Relaxed surfaces of Pt2GeAl (P21/c)

Miller indices refer to the conventional cell with roughly a = 7.0 Å, b = 5.7 Å, c = 7.1 Å, beta = 119.4°. A slab's termination, or an adsorbate's site, needn't be the most stable one. Unless it was free, the lattice is the bulk crystal's, which may come from another functional.

A (100) slab (8 Al, 8 Ge and 16 Pt atoms), relaxed in RPBE:
32
Lattice="5.6702 0 0 0 7.3482 0 0 0 25.8924" pbc="T T F"
Ge 4.647 0.699 7.199
Ge 3.858 4.373 7.199
Pt 0.087 2.859 8.039
Pt 2.748 6.533 8.039
Pt 2.882 2.278 8.252
Pt 5.624 5.952 8.252
Al 1.057 0.74 9.178
Al 1.778 4.414 9.178
Al 4.58 2.745 10.215
Al 3.925 6.419 10.215
Pt 2.826 1.188 11.207
Pt 0.009 4.862 11.207
Pt 5.63 0.648 11.474
Pt 2.875 4.322 11.474
Ge 1.058 2.771 12.36
Ge 1.777 6.445 12.36
Ge 3.893 0.903 13.533
Ge 4.613 4.578 13.533
Pt 2.795 3.027 14.418
Pt 0.04 6.701 14.418
Pt 5.661 2.486 14.685
Pt 2.844 6.161 14.685
Al 1.745 0.929 15.678
Al 1.09 4.603 15.678
Al 3.893 2.934 16.714
Al 4.613 6.608 16.714
Pt 0.046 1.396 17.64
Pt 2.789 5.07 17.64
Pt 2.922 0.815 17.854
Pt 5.583 4.489 17.854
Ge 1.812 2.975 18.693
Ge 1.023 6.649 18.693

A (100) slab with H added as an adsorbate (16 Al, 16 Ge, 1 H and 32 Pt atoms), relaxed in RPBE with the first 32 atoms held:
65
Lattice="5.6702 7.3482 0 -5.6702 7.3482 0 0 0 25.8924" pbc="T T F"
Ge -1.812 4.373 5.949
Ge -1.023 8.048 5.949
Ge 4.647 8.048 5.949
Ge -1.812 11.722 5.949
Pt 0.087 2.859 6.789
Pt -2.922 6.533 6.789
Pt 2.748 6.533 6.789
Pt 0.087 10.207 6.789
Pt -0.046 5.952 7.002
Pt -2.789 9.626 7.002
Pt 2.882 9.626 7.002
Pt -0.046 13.3 7.002
Al 1.778 4.414 7.928
Al -4.613 8.088 7.928
Al 1.057 8.088 7.928
Al 1.778 11.762 7.928
Al -1.09 2.745 8.965
Al -1.745 6.419 8.965
Al 3.925 6.419 8.965
Al -1.09 10.093 8.965
Pt 0.009 4.862 9.957
Pt -2.844 8.536 9.957
Pt 2.826 8.536 9.957
Pt 0.009 12.21 9.957
Pt -0.04 0.648 10.224
Pt -2.795 4.322 10.224
Pt 2.875 4.322 10.224
Pt -0.04 7.996 10.224
Ge 1.058 2.771 11.11
Ge -3.893 6.445 11.11
Ge 1.777 6.445 11.11
Ge 1.058 10.119 11.11
Ge -1.042 4.575 12.283
Ge 3.891 8.249 12.287
Ge -1.77 8.254 12.279
Ge -1.048 11.93 12.285
Pt 0.044 6.704 13.172
Pt -2.867 10.377 13.157
Pt 2.799 10.376 13.16
Pt 0.044 14.054 13.185
Pt -0.006 2.494 13.438
Pt -2.815 6.159 13.422
Pt 2.848 6.159 13.439
Pt -0.004 9.843 13.444
Al 1.094 4.604 14.42
Al -3.914 8.283 14.407
Al 1.749 8.278 14.423
Al 1.107 11.956 14.415
Al -1.804 2.938 15.469
Al -1.07 6.598 15.473
Al 4.606 6.601 15.49
Al -1.813 10.271 15.473
Pt 0.043 1.404 16.342
Pt -2.901 5.082 16.413
Pt 2.772 5.059 16.387
Pt 0.029 8.745 16.37
Pt -0.092 4.476 16.584
Pt -2.77 8.141 16.596
Pt 2.906 8.166 16.604
Pt -0.09 11.811 16.56
Ge 1.796 2.947 17.45
Ge -4.68 6.642 17.436
Ge 1.004 6.642 17.415
Ge 1.804 10.328 17.449
H -4.933 6.642 18.976

A (100) slab with H added as an adsorbate (16 Al, 16 Ge, 1 H and 32 Pt atoms), relaxed in RPBE with the first 32 atoms held:
65
Lattice="5.6702 7.3482 0 -5.6702 7.3482 0 0 0 25.8924" pbc="T T F"
Ge -1.812 4.373 5.949
Ge -1.023 8.048 5.949
Ge 4.647 8.048 5.949
Ge -1.812 11.722 5.949
Pt 0.087 2.859 6.789
Pt -2.922 6.533 6.789
Pt 2.748 6.533 6.789
Pt 0.087 10.207 6.789
Pt -0.046 5.952 7.002
Pt -2.789 9.626 7.002
Pt 2.882 9.626 7.002
Pt -0.046 13.3 7.002
Al 1.778 4.414 7.928
Al -4.613 8.088 7.928
Al 1.057 8.088 7.928
Al 1.778 11.762 7.928
Al -1.09 2.745 8.965
Al -1.745 6.419 8.965
Al 3.925 6.419 8.965
Al -1.09 10.093 8.965
Pt 0.009 4.862 9.957
Pt -2.844 8.536 9.957
Pt 2.826 8.536 9.957
Pt 0.009 12.21 9.957
Pt -0.04 0.648 10.224
Pt -2.795 4.322 10.224
Pt 2.875 4.322 10.224
Pt -0.04 7.996 10.224
Ge 1.058 2.771 11.11
Ge -3.893 6.445 11.11
Ge 1.777 6.445 11.11
Ge 1.058 10.119 11.11
Ge -1.044 4.568 12.287
Ge -1.783 8.251 12.283
Ge 3.892 8.256 12.281
Ge -1.046 11.933 12.283
Pt 0.039 6.703 13.159
Pt -2.868 10.39 13.158
Pt 2.799 10.378 13.162
Pt 0.035 14.059 13.179
Pt -2.83 6.151 13.431
Pt 2.846 6.166 13.446
Pt -0.004 9.83 13.431
Pt -0.002 2.475 13.467
Al 1.097 4.604 14.424
Al -3.899 8.279 14.403
Al 1.749 8.274 14.424
Al 1.087 11.948 14.426
Al -1.784 2.933 15.448
Al -1.059 6.605 15.453
Al 4.592 6.615 15.457
Al -1.77 10.282 15.456
Pt 0.017 1.393 16.443
Pt -2.874 5.056 16.373
Pt 2.792 5.06 16.396
Pt 0.06 8.733 16.365
Pt -0.083 4.489 16.597
Pt -2.759 8.163 16.587
Pt -0.098 11.868 16.608
Pt 2.878 8.183 16.719
Ge 1.828 2.976 17.455
Ge -4.577 6.617 17.492
Ge 0.995 6.629 17.469
Ge 1.771 10.354 17.469
H 4.439 8.336 17.605

A (100) slab with CO added as an adsorbate (16 Al, 1 C, 16 Ge, 1 O and 32 Pt atoms), relaxed in RPBE with the first 32 atoms held:
66
Lattice="5.6702 7.3482 0 -5.6702 7.3482 0 0 0 25.8924" pbc="T T F"
Ge -1.812 4.373 5.949
Ge -1.023 8.048 5.949
Ge 4.647 8.048 5.949
Ge -1.812 11.722 5.949
Pt 0.087 2.859 6.789
Pt -2.922 6.533 6.789
Pt 2.748 6.533 6.789
Pt 0.087 10.207 6.789
Pt -0.046 5.952 7.002
Pt -2.789 9.626 7.002
Pt 2.882 9.626 7.002
Pt -0.046 13.3 7.002
Al 1.778 4.414 7.928
Al -4.613 8.088 7.928
Al 1.057 8.088 7.928
Al 1.778 11.762 7.928
Al -1.09 2.745 8.965
Al -1.745 6.419 8.965
Al 3.925 6.419 8.965
Al -1.09 10.093 8.965
Pt 0.009 4.862 9.957
Pt -2.844 8.536 9.957
Pt 2.826 8.536 9.957
Pt 0.009 12.21 9.957
Pt -0.04 0.648 10.224
Pt -2.795 4.322 10.224
Pt 2.875 4.322 10.224
Pt -0.04 7.996 10.224
Ge 1.058 2.771 11.11
Ge -3.893 6.445 11.11
Ge 1.777 6.445 11.11
Ge 1.058 10.119 11.11
Ge -1.03 4.576 12.289
Ge -1.786 8.254 12.283
Ge 3.9 8.254 12.283
Ge -1.043 11.929 12.288
Pt 2.806 10.39 13.145
Pt 0.037 6.718 13.171
Pt -2.865 10.378 13.168
Pt 0.053 14.062 13.174
Pt -2.822 6.151 13.434
Pt 2.84 6.152 13.433
Pt -0.003 9.839 13.43
Pt 0.019 2.469 13.456
Al 1.07 4.609 14.411
Al 1.771 8.292 14.393
Al 1.088 11.953 14.418
Al -3.869 8.262 14.508
Al -1.793 2.946 15.445
Al 4.591 6.581 15.436
Al -1.141 6.671 15.451
Al -1.823 10.22 15.474
Pt 0.078 8.777 16.319
Pt 0.04 1.377 16.371
Pt 2.76 5.047 16.362
Pt -2.931 5.077 16.382
Pt -0.153 4.542 16.574
Pt 2.936 8.173 16.584
Pt -0.121 11.794 16.572
Pt -2.756 8.141 16.909
Ge 1.68 3.027 17.419
Ge 1.035 6.669 17.352
Ge -4.859 6.605 17.539
Ge 1.818 10.34 17.458
C -2.152 7.89 18.755
O -1.775 7.774 19.84

A (100) slab with CO added as an adsorbate (16 Al, 1 C, 16 Ge, 1 O and 32 Pt atoms), relaxed in RPBE with the first 32 atoms held:
66
Lattice="5.6702 7.3482 0 -5.6702 7.3482 0 0 0 25.8924" pbc="T T F"
Ge -1.812 4.373 5.949
Ge -1.023 8.048 5.949
Ge 4.647 8.048 5.949
Ge -1.812 11.722 5.949
Pt 0.087 2.859 6.789
Pt -2.922 6.533 6.789
Pt 2.748 6.533 6.789
Pt 0.087 10.207 6.789
Pt -0.046 5.952 7.002
Pt -2.789 9.626 7.002
Pt 2.882 9.626 7.002
Pt -0.046 13.3 7.002
Al 1.778 4.414 7.928
Al -4.613 8.088 7.928
Al 1.057 8.088 7.928
Al 1.778 11.762 7.928
Al -1.09 2.745 8.965
Al -1.745 6.419 8.965
Al 3.925 6.419 8.965
Al -1.09 10.093 8.965
Pt 0.009 4.862 9.957
Pt -2.844 8.536 9.957
Pt 2.826 8.536 9.957
Pt 0.009 12.21 9.957
Pt -0.04 0.648 10.224
Pt -2.795 4.322 10.224
Pt 2.875 4.322 10.224
Pt -0.04 7.996 10.224
Ge 1.058 2.771 11.11
Ge -3.893 6.445 11.11
Ge 1.777 6.445 11.11
Ge 1.058 10.119 11.11
Ge -1.056 4.568 12.282
Ge 3.873 8.233 12.29
Ge -1.793 8.254 12.286
Ge -1.059 11.923 12.276
Pt 0.032 6.711 13.152
Pt -2.873 10.382 13.184
Pt 2.79 10.368 13.161
Pt 0.034 14.046 13.152
Pt -0.009 2.471 13.429
Pt -2.835 6.146 13.427
Pt -0.014 9.837 13.449
Pt 2.834 6.127 13.484
Al 1.053 4.601 14.41
Al -3.921 8.267 14.415
Al 1.731 8.268 14.425
Al 1.076 11.944 14.432
Al 4.613 6.623 15.421
Al -1.785 2.938 15.454
Al -1.053 6.603 15.451
Al -1.761 10.297 15.455
Pt 0.024 1.379 16.344
Pt -2.905 5.077 16.341
Pt 0.04 8.745 16.389
Pt 2.861 5.104 16.52
Pt -0.063 4.479 16.596
Pt -2.73 8.198 16.586
Pt 2.904 8.162 16.597
Pt -0.059 11.846 16.825
Ge 1.679 2.89 17.53
Ge -4.58 6.703 17.464
Ge 0.958 6.666 17.501
Ge 1.856 10.303 17.484
C -1.642 12.144 18.171
O -1.712 12.166 19.347
